Relaxed point defects in Sm4RhSn4 (Pnma)

Each is one defect in a periodic cell, named by the atoms that it adds and removes. Nearby atoms may have rearranged, and its site needn't be the most stable one. Unless it was free, the lattice is the bulk crystal's, which may come from another functional.

One Sn vacancy (Rh8Sm32Sn31), relaxed in r2SCAN:
71
Lattice="-7.4948 0 8.7494 0 0 17.4988 -14.9896 14.4426 17.4988" pbc="T T T"
Sn -1.394 0.828 4.709
Sm -2.434 1.952 7.507
Sn -5.258 0.874 8.44
Rh -4.496 3.611 9.179
Sm -7.53 1.259 10.542
Sm -7.53 5.962 10.542
Sm -3.753 1.228 11.325
Sn -5.855 3.611 11.669
Rh -8.525 3.611 12.634
Sn -1.367 0.815 13.412
Sn -8.889 6.393 13.459
Sn -10.936 3.611 13.689
Sm -6.112 1.946 14.443
Sm -6.112 5.276 14.443
Sm -11.263 8.445 14.891
Sn -12.868 10.832 16.107
Sm -2.317 1.933 16.18
Sm -9.929 5.27 16.256
Sn -7.233 3.611 16.965
Sn -5.088 0.838 17.191
Sn -12.753 6.347 17.189
Sn -9.866 8.07 17.793
Rh -4.798 3.611 17.966
Sn -15.299 10.832 18.075
Sm -12.662 9.13 18.818
Sn -9.517 3.611 19.033
Sm -7.444 1.2 19.265
Sm -7.444 6.022 19.265
Sm -3.718 1.259 20.112
Sm -11.247 5.993 20.074
Sn -5.853 3.611 20.468
Sm -16.412 9.141 20.56
Sm -16.412 12.523 20.56
Sn -11.547 10.832 21.301
Sn -13.642 8.033 21.585
Rh -8.389 3.611 21.657
Sn -8.861 6.406 22.161
Rh -13.966 10.832 22.35
Sn -10.943 3.611 22.425
Sm -6.107 1.95 23.178
Sm -6.107 5.271 23.178
Sn -16.621 10.832 23.287
Sm -11.258 8.439 23.622
Sm -18.757 13.219 23.641
Sm -14.999 8.442 24.497
Sm -14.999 13.222 24.497
Sn -12.867 10.832 24.847
Sm -9.812 5.289 24.93
Rh -17.722 10.832 25.793
Sn -12.583 6.383 25.94
Sn -9.879 8.039 26.541
Sn -17.36 13.594 26.543
Sn -15.293 10.832 26.816
Sn -9.588 3.611 27.54
Sm -12.649 9.141 27.575
Sm -20.157 12.534 27.568
Sm -11.213 5.962 28.861
Sm -16.391 9.151 29.308
Sm -16.391 12.513 29.308
Sn -11.554 10.832 30.065
Sn -13.621 8.034 30.337
Sn -21.137 13.631 30.335
Rh -13.973 10.832 31.106
Sn -16.625 10.832 32.036
Sm -18.753 13.225 32.371
Sm -14.998 8.451 33.251
Sm -14.998 13.213 33.251
Rh -17.722 10.832 34.538
Sn -17.374 13.625 35.291
Sm -20.144 12.523 36.324
Sn -21.116 13.63 39.086
